Relaxed structures from a DFT study of Bi on Ta's site at the top of the slip by 1/2[1-11] on (110) in Ta (Im-3m)

They can include metastable forms and reference structures, such as a clean host or a free molecule. Learned potentials proposed many of the starting structures, and made any amorphous part.

A guest at one site (BiTa107), relaxed in r2SCAN with the slip held:
108
Lattice="7.6326 -5.3971 0 1.9081 10.7941 0 -1.4311 0 21.1746" pbc="T T T"
Ta 5.722 -4.043 1.08
Ta 1.911 -1.354 1.081
Ta 4.773 -1.352 1.095
Ta 7.628 -1.35 1.09
Ta 0.952 1.347 1.069
Ta 3.817 1.341 1.086
Ta 6.681 1.35 1.084
Ta 2.861 4.049 1.085
Ta 5.721 4.05 1.083
Ta 8.587 4.053 1.068
Ta 4.77 6.746 1.096
Ta 1.914 6.75 1.09
Ta 3.819 -2.701 3.426
Ta 6.679 -2.701 3.435
Ta 0 0 3.391
Ta 2.861 -0.007 3.428
Ta 5.723 -0.004 3.438
Ta 1.924 2.723 3.381
Ta 4.77 2.699 3.421
Ta 7.614 2.677 3.381
Ta 0.953 5.397 3.429
Ta 3.815 5.4 3.439
Ta 6.681 5.403 3.422
Ta 2.865 8.099 3.432
Ta 1.001 1.404 5.628
Ta 8.542 3.997 5.624
Ta 5.714 -4.036 5.736
Ta 1.918 -1.36 5.734
Ta 3.828 1.346 5.743
Ta 6.683 1.356 5.749
Ta 2.856 4.04 5.748
Ta 5.714 4.051 5.74
Ta 4.767 -1.354 5.767
Ta 7.63 -1.348 5.763
Ta 1.911 6.743 5.759
Ta 4.774 6.749 5.767
Bi 0.003 -0.006 7.999
Ta 3.816 -2.702 8.129
Ta 6.678 -2.6 8.121
Ta 2.949 -0.016 8.092
Ta 5.738 0.043 8.13
Ta 1.921 2.699 8.098
Ta 4.77 2.701 8.091
Ta 7.62 2.705 8.094
Ta 0.951 5.401 8.123
Ta 3.798 5.356 8.128
Ta 6.594 5.409 8.089
Ta 2.865 7.993 8.113
Ta 5.262 -2.716 10.603
Ta 1.443 0.036 10.587
Ta 4.281 -0.013 10.608
Ta 7.147 0 10.607
Ta 3.347 2.7 10.596
Ta 6.201 2.69 10.592
Ta 0.495 2.77 10.621
Ta 2.397 5.388 10.606
Ta 5.26 5.409 10.604
Ta 8.088 5.373 10.588
Ta 1.415 8.021 10.613
Ta 4.277 8.122 10.599
Ta 6.197 -1.355 12.949
Ta 3.335 -1.35 12.943
Ta -0.485 1.338 12.926
Ta 2.385 1.346 12.943
Ta 5.242 1.353 12.94
Ta 4.298 4.049 12.939
Ta 7.155 4.049 12.938
Ta 1.43 4.051 12.95
Ta 0.478 6.746 12.948
Ta 6.209 6.745 12.942
Ta 3.342 6.754 12.948
Ta 2.394 9.451 12.924
Ta 0.475 2.69 15.248
Ta 5.245 -2.704 15.258
Ta 1.429 -0.002 15.258
Ta 4.295 -0.003 15.254
Ta 7.157 -0.004 15.258
Ta 3.344 2.698 15.253
Ta 6.202 2.7 15.25
Ta 2.384 5.399 15.257
Ta 5.245 5.402 15.252
Ta 8.112 5.399 15.252
Ta 1.434 8.102 15.25
Ta 4.29 8.102 15.258
Ta 3.342 -1.348 17.595
Ta 6.203 -1.35 17.595
Ta -0.472 1.349 17.59
Ta 2.392 1.353 17.592
Ta 5.251 1.351 17.595
Ta 1.427 4.047 17.595
Ta 4.289 4.048 17.593
Ta 7.152 4.046 17.587
Ta 0.474 6.745 17.596
Ta 3.337 6.747 17.596
Ta 6.2 6.745 17.592
Ta 2.385 9.444 17.591
Ta 5.249 -2.698 19.926
Ta 1.432 0.002 19.92
Ta 4.295 -0.002 19.935
Ta 7.157 0.001 19.926
Ta 0.477 2.698 19.923
Ta 3.339 2.697 19.925
Ta 6.202 2.7 19.918
Ta 2.384 5.397 19.935
Ta 5.245 5.397 19.923
Ta 8.107 5.397 19.917
Ta 1.431 8.095 19.924
Ta 4.293 8.095 19.932

A guest at one site (BiTa107), relaxed in r2SCAN with the slip held:
108
Lattice="7.6326 -5.3971 0 1.9081 10.7941 0 -1.4311 0 21.1746" pbc="T T T"
Ta 8.575 4.029 1.05
Ta 5.726 -4.044 1.087
Ta 1.91 -1.349 1.09
Ta 4.768 -1.35 1.061
Ta 7.629 -1.35 1.087
Ta 0.955 1.349 1.076
Ta 3.814 1.346 1.085
Ta 6.68 1.352 1.085
Ta 2.876 4.066 1.051
Ta 5.725 4.05 1.086
Ta 1.908 6.744 1.083
Ta 4.77 6.744 1.088
Ta -0.031 -0.056 3.321
Ta 1.944 2.753 3.32
Ta 3.817 -2.702 3.431
Ta 6.672 -2.691 3.404
Ta 2.874 -0.008 3.404
Ta 5.722 0.003 3.429
Ta 4.776 2.697 3.419
Ta 7.637 2.709 3.426
Ta 0.944 5.404 3.42
Ta 3.808 5.389 3.426
Ta 6.672 5.401 3.422
Ta 2.868 8.087 3.422
Ta 5.627 -4.044 5.748
Ta 1.949 -1.431 5.749
Ta 4.77 -1.35 5.749
Ta 3.913 1.345 5.747
Bi 0.953 1.353 5.738
Ta 7.588 -1.266 5.751
Ta 6.696 1.371 5.755
Ta 2.866 4.048 5.761
Ta 5.726 4.047 5.751
Ta 8.584 4.046 5.762
Ta 1.91 6.746 5.752
Ta 4.755 6.724 5.757
Ta 3.824 -2.689 8.094
Ta 6.666 -2.691 8.128
Ta 2.872 -0.008 8.126
Ta 5.724 -0.009 8.092
Ta 4.771 2.689 8.113
Ta 7.641 2.712 8.102
Ta 0.943 5.408 8.107
Ta 3.81 5.383 8.104
Ta 6.671 5.402 8.113
Ta 2.877 8.089 8.105
Ta -0.033 -0.069 8.182
Ta 1.938 2.767 8.184
Ta 5.248 -2.697 10.589
Ta 1.424 -0.008 10.599
Ta 4.294 0.002 10.583
Ta 7.153 -0.001 10.587
Ta 0.481 2.704 10.602
Ta 3.359 2.699 10.627
Ta 6.214 2.702 10.583
Ta 2.378 5.384 10.586
Ta 5.236 5.393 10.587
Ta 8.084 5.399 10.627
Ta 1.442 8.106 10.584
Ta 4.299 8.097 10.586
Ta 3.34 -1.351 12.934
Ta 6.202 -1.345 12.934
Ta -0.473 1.356 12.948
Ta 5.243 1.353 12.928
Ta 1.431 4.046 12.94
Ta 7.155 4.042 12.944
Ta 4.291 4.052 12.948
Ta 0.479 6.747 12.929
Ta 3.338 6.744 12.931
Ta 6.207 6.745 12.931
Ta 2.385 9.445 12.942
Ta 2.38 1.341 12.951
Ta 5.245 -2.696 15.247
Ta 4.293 0.002 15.247
Ta 7.158 0.005 15.246
Ta 4.293 8.094 15.245
Ta 1.43 -0.004 15.254
Ta 0.477 2.701 15.256
Ta 3.343 2.701 15.256
Ta 6.204 2.698 15.255
Ta 2.385 5.396 15.255
Ta 5.245 5.396 15.252
Ta 8.108 5.397 15.252
Ta 1.432 8.091 15.252
Ta 3.338 -1.349 17.588
Ta 6.206 -1.349 17.585
Ta -0.481 1.348 17.588
Ta 5.249 1.348 17.595
Ta 2.384 1.35 17.587
Ta 1.435 4.047 17.589
Ta 4.294 4.05 17.589
Ta 7.154 4.047 17.585
Ta 0.479 6.745 17.585
Ta 3.34 6.75 17.593
Ta 6.2 6.747 17.585
Ta 2.381 9.444 17.59
Ta 5.243 -2.695 19.921
Ta 1.435 -0.003 19.921
Ta 4.293 -0.001 19.924
Ta 7.149 -0.005 19.923
Ta 0.476 2.692 19.913
Ta 3.342 2.693 19.925
Ta 6.205 2.701 19.922
Ta 2.383 5.394 19.924
Ta 5.246 5.405 19.924
Ta 8.11 5.401 19.912
Ta 1.436 8.098 19.926
Ta 4.292 8.099 19.926

A guest at one site (BiTa107), relaxed in r2SCAN with the slip held:
108
Lattice="7.6326 -5.3971 0 1.9081 10.7941 0 -1.4311 0 21.1746" pbc="T T T"
Ta 0.993 1.407 0.986
Ta 8.55 3.991 0.984
Ta 5.718 -4.038 1.068
Ta 1.916 -1.359 1.067
Ta 4.765 -1.35 1.085
Ta 7.623 -1.341 1.08
Ta 3.82 1.344 1.079
Ta 6.682 1.356 1.079
Ta 2.858 4.042 1.079
Ta 5.722 4.054 1.081
Ta 1.917 6.737 1.08
Ta 4.773 6.746 1.086
Ta 3.815 -2.698 3.426
Ta 6.649 -2.599 3.432
Bi 0 -0.003 3.406
Ta 2.956 0.004 3.428
Ta 5.739 0.028 3.432
Ta 1.921 2.715 3.43
Ta 4.772 2.697 3.433
Ta 7.619 2.683 3.431
Ta 0.955 5.397 3.436
Ta 3.801 5.37 3.431
Ta 6.583 5.395 3.432
Ta 2.892 7.996 3.432
Ta 4.776 -1.35 5.747
Ta 4.767 6.748 5.747
Ta 5.712 -4.039 5.769
Ta 1.918 -1.357 5.773
Ta 7.632 -1.351 5.765
Ta 3.824 1.341 5.764
Ta 0.987 1.39 5.838
Ta 6.685 1.355 5.765
Ta 2.859 4.04 5.764
Ta 8.548 4.009 5.843
Ta 5.718 4.054 5.765
Ta 1.912 6.748 5.768
Ta 3.817 -2.702 8.116
Ta 6.682 -2.701 8.104
Ta 0.001 0.004 8.116
Ta 2.863 -0.021 8.101
Ta 5.727 0.001 8.103
Ta 1.924 2.693 8.137
Ta 4.769 2.695 8.11
Ta 7.614 2.706 8.139
Ta 0.954 5.4 8.104
Ta 3.815 5.393 8.103
Ta 6.679 5.415 8.097
Ta 2.858 8.102 8.107
Ta 5.248 -2.703 10.585
Ta 1.429 0.003 10.593
Ta 4.29 0.003 10.582
Ta 7.155 -0.004 10.589
Ta 0.471 2.696 10.593
Ta 3.34 2.708 10.597
Ta 6.2 2.692 10.597
Ta 2.385 5.4 10.588
Ta 5.25 5.398 10.58
Ta 8.114 5.391 10.588
Ta 1.438 8.094 10.598
Ta 4.292 8.1 10.588
Ta 3.342 -1.346 12.932
Ta 6.201 -1.348 12.933
Ta -0.478 1.349 12.932
Ta 5.25 1.35 12.934
Ta 2.387 1.352 12.936
Ta 1.429 4.047 12.937
Ta 4.29 4.049 12.932
Ta 7.156 4.047 12.933
Ta 0.477 6.743 12.937
Ta 3.34 6.744 12.933
Ta 6.199 6.746 12.929
Ta 2.387 9.444 12.933
Ta 5.249 -2.697 15.244
Ta 1.43 0.002 15.243
Ta 4.296 0.001 15.249
Ta 7.159 0 15.245
Ta 0.478 2.698 15.245
Ta 3.339 2.698 15.245
Ta 6.202 2.698 15.244
Ta 5.245 5.396 15.24
Ta 8.105 5.397 15.243
Ta 1.43 8.094 15.246
Ta 4.294 8.096 15.246
Ta 2.386 5.396 15.253
Ta 3.342 -1.352 17.587
Ta 6.198 -1.353 17.589
Ta -0.481 1.343 17.576
Ta 2.386 1.341 17.588
Ta 5.249 1.352 17.586
Ta 1.429 4.045 17.587
Ta 4.29 4.056 17.586
Ta 7.156 4.052 17.576
Ta 6.198 6.748 17.581
Ta 0.483 6.75 17.589
Ta 3.341 6.751 17.588
Ta 2.389 9.442 17.582
Ta 5.244 -2.701 19.926
Ta 1.427 -0.008 19.924
Ta 4.292 0.003 19.924
Ta 7.154 0.001 19.923
Ta 0.49 2.717 19.887
Ta 3.338 2.698 19.921
Ta 6.188 2.682 19.887
Ta 2.385 5.395 19.927
Ta 5.253 5.402 19.925
Ta 8.11 5.398 19.914
Ta 1.436 8.1 19.928
Ta 4.294 8.092 19.904

A guest at one site (BiTa107), relaxed in r2SCAN with the slip held:
108
Lattice="7.6326 -5.3971 0 1.9081 10.7941 0 -1.4311 0 21.1746" pbc="T T T"
Ta 4.77 -1.349 1.092
Ta 7.597 -1.248 1.09
Ta 3.919 1.349 1.086
Bi 0.953 1.35 1.092
Ta 6.697 1.379 1.091
Ta 5.726 4.048 1.088
Ta 8.58 4.034 1.088
Ta 2.871 4.062 1.089
Ta 1.907 6.745 1.088
Ta 4.752 6.716 1.091
Ta 7.53 6.748 1.09
Ta 3.851 9.342 1.086
Ta 3.818 -2.697 3.437
Ta 5.724 0 3.435
Ta 4.774 2.694 3.439
Ta 7.637 2.706 3.44
Ta 0.946 5.404 3.441
Ta 3.812 5.392 3.439
Ta 6.674 5.403 3.443
Ta 2.871 8.09 3.44
Ta 6.67 -2.692 3.454
Ta -0.037 -0.053 3.529
Ta 2.87 -0.008 3.451
Ta 1.945 2.748 3.53
Ta 5.727 -4.045 5.755
Ta 7.627 -1.355 5.754
Ta 1.912 -1.345 5.755
Ta 4.768 -1.348 5.776
Ta 0.954 1.349 5.765
Ta 3.815 1.35 5.754
Ta 6.677 1.351 5.753
Ta 5.726 4.048 5.758
Ta 8.578 4.03 5.791
Ta 2.872 4.065 5.79
Ta 1.908 6.745 5.756
Ta 4.773 6.744 5.755
Ta 3.815 -2.697 8.105
Ta 6.679 -2.7 8.107
Ta 0.007 -0.001 8.11
Ta 2.866 0.003 8.105
Ta 5.719 -0.002 8.104
Ta 1.908 2.701 8.113
Ta 4.771 2.699 8.102
Ta 7.633 2.702 8.104
Ta 0.943 5.394 8.101
Ta 3.813 5.392 8.106
Ta 6.682 5.399 8.101
Ta 2.868 8.094 8.1
Ta 5.246 -2.699 10.583
Ta 1.433 0.001 10.586
Ta 4.292 -0.001 10.587
Ta 7.156 -0.002 10.582
Ta 0.477 2.699 10.586
Ta 3.347 2.699 10.587
Ta 6.203 2.701 10.585
Ta 2.383 5.395 10.586
Ta 5.246 5.399 10.582
Ta 8.109 5.398 10.585
Ta 1.43 8.093 10.586
Ta 4.29 8.097 10.581
Ta 3.339 -1.351 12.928
Ta 6.205 -1.349 12.927
Ta 2.386 1.349 12.928
Ta 5.25 1.348 12.933
Ta -0.478 1.35 12.928
Ta 1.435 4.048 12.927
Ta 4.294 4.049 12.926
Ta 7.153 4.046 12.924
Ta 0.477 6.745 12.924
Ta 3.336 6.749 12.93
Ta 6.199 6.746 12.925
Ta 2.381 9.446 12.927
Ta 5.242 -2.696 15.241
Ta 1.433 -0.003 15.24
Ta 4.294 -0.001 15.243
Ta 7.152 -0.003 15.246
Ta 0.475 2.694 15.235
Ta 3.342 2.694 15.244
Ta 6.205 2.7 15.245
Ta 2.385 5.396 15.246
Ta 5.247 5.402 15.243
Ta 8.11 5.401 15.233
Ta 1.436 8.098 15.246
Ta 4.292 8.097 15.244
Ta 3.339 -1.35 17.564
Ta 6.197 -1.351 17.589
Ta -0.476 1.349 17.577
Ta 2.383 1.344 17.588
Ta 5.245 1.352 17.588
Ta 4.293 4.049 17.585
Ta 7.146 4.033 17.552
Ta 1.442 4.062 17.551
Ta 0.476 6.746 17.584
Ta 3.34 6.745 17.588
Ta 6.205 6.75 17.588
Ta 2.39 9.448 17.588
Ta 0.513 2.749 19.826
Ta 8.075 5.348 19.824
Ta 5.237 -2.689 19.907
Ta 1.446 -0.01 19.905
Ta 4.292 0 19.927
Ta 7.146 0.005 19.917
Ta 3.343 2.693 19.916
Ta 6.205 2.708 19.918
Ta 2.379 5.389 19.917
Ta 5.243 5.403 19.918
Ta 1.439 8.091 19.916
Ta 4.295 8.093 19.929

A guest at one site (BiTa107), relaxed in r2SCAN with the slip held:
108
Lattice="7.6326 -5.3971 0 1.9081 10.7941 0 -1.4311 0 21.1746" pbc="T T T"
Ta 5.728 -4.047 1.095
Ta 4.779 -1.359 1.112
Ta 7.631 -1.349 1.092
Ta 6.682 1.34 1.101
Ta 0.941 1.363 1.11
Ta 5.72 4.036 1.1
Ta 2.856 4.054 1.1
Ta 8.582 4.053 1.102
Ta 4.78 6.741 1.101
Ta 1.915 6.756 1.1
Ta 3.851 1.398 1.193
Ta 3.777 9.397 1.19
Ta 3.821 -2.696 3.435
Ta 0.002 0.006 3.434
Ta 2.861 0 3.445
Ta 5.72 -0.007 3.434
Ta 1.905 2.698 3.435
Ta 7.632 2.697 3.441
Ta 0.954 5.401 3.434
Ta 3.817 5.398 3.438
Ta 6.679 5.394 3.437
Ta 6.681 -2.698 3.46
Ta 4.779 2.715 3.469
Ta 2.853 8.078 3.467
Ta 5.723 -4.05 5.756
Ta 4.774 -1.352 5.758
Ta 7.634 -1.35 5.754
Ta 1.91 -1.342 5.763
Ta 3.814 1.345 5.766
Ta 6.68 1.341 5.756
Ta 0.949 1.353 5.757
Ta 2.858 4.045 5.754
Ta 5.724 4.043 5.757
Ta 8.584 4.053 5.755
Ta 1.91 6.751 5.756
Ta 4.777 6.752 5.754
Ta 3.815 -2.698 8.102
Ta 6.678 -2.7 8.098
Ta 0 0.003 8.101
Ta 2.865 0.003 8.103
Ta 5.728 -0.001 8.102
Ta 1.909 2.699 8.102
Ta 4.767 2.695 8.105
Ta 7.633 2.696 8.103
Ta 0.957 5.395 8.096
Ta 3.815 5.399 8.104
Ta 6.675 5.394 8.098
Ta 2.862 8.101 8.101
Ta 5.248 -2.697 10.582
Ta 1.428 -0.003 10.577
Ta 4.294 -0.003 10.58
Ta 7.159 0.003 10.582
Ta 0.478 2.698 10.578
Ta 3.34 2.693 10.579
Ta 6.201 2.702 10.578
Ta 2.387 5.396 10.577
Ta 5.244 5.399 10.584
Ta 8.106 5.398 10.578
Ta 1.434 8.099 10.575
Ta 4.293 8.095 10.578
Ta 3.344 -1.353 12.924
Ta 6.203 -1.347 12.924
Ta 2.384 1.342 12.918
Ta 5.25 1.344 12.925
Ta -0.481 1.352 12.922
Ta 1.425 4.042 12.926
Ta 4.292 4.044 12.924
Ta 7.154 4.056 12.924
Ta 3.343 6.749 12.926
Ta 6.2 6.747 12.926
Ta 0.478 6.751 12.923
Ta 2.387 9.449 12.914
Ta 5.245 -2.699 15.22
Ta 1.432 0 15.235
Ta 4.291 -0.006 15.246
Ta 7.155 0.003 15.244
Ta 0.472 2.696 15.245
Ta 3.349 2.716 15.213
Ta 6.202 2.7 15.239
Ta 2.384 5.396 15.242
Ta 5.248 5.393 15.246
Ta 8.114 5.404 15.246
Ta 1.422 8.079 15.211
Ta 4.297 8.096 15.245
Ta 2.425 1.397 17.49
Ta 2.35 9.396 17.488
Ta 3.352 -1.363 17.57
Ta 6.197 -1.35 17.585
Ta 5.252 1.344 17.579
Ta -0.486 1.359 17.568
Ta 4.286 4.038 17.581
Ta 1.422 4.053 17.58
Ta 7.152 4.057 17.579
Ta 3.346 6.74 17.58
Ta 6.203 6.746 17.588
Ta 0.481 6.758 17.58
Ta 5.247 -2.699 19.927
Bi 1.431 0 19.927
Ta 4.398 -0.001 19.926
Ta 7.175 0.029 19.925
Ta 3.344 2.708 19.927
Ta 6.201 2.699 19.927
Ta 0.439 2.803 19.927
Ta 2.385 5.397 19.927
Ta 5.228 5.368 19.929
Ta 8.005 5.398 19.929
Ta 4.331 7.991 19.928
Ta 1.426 8.086 19.928
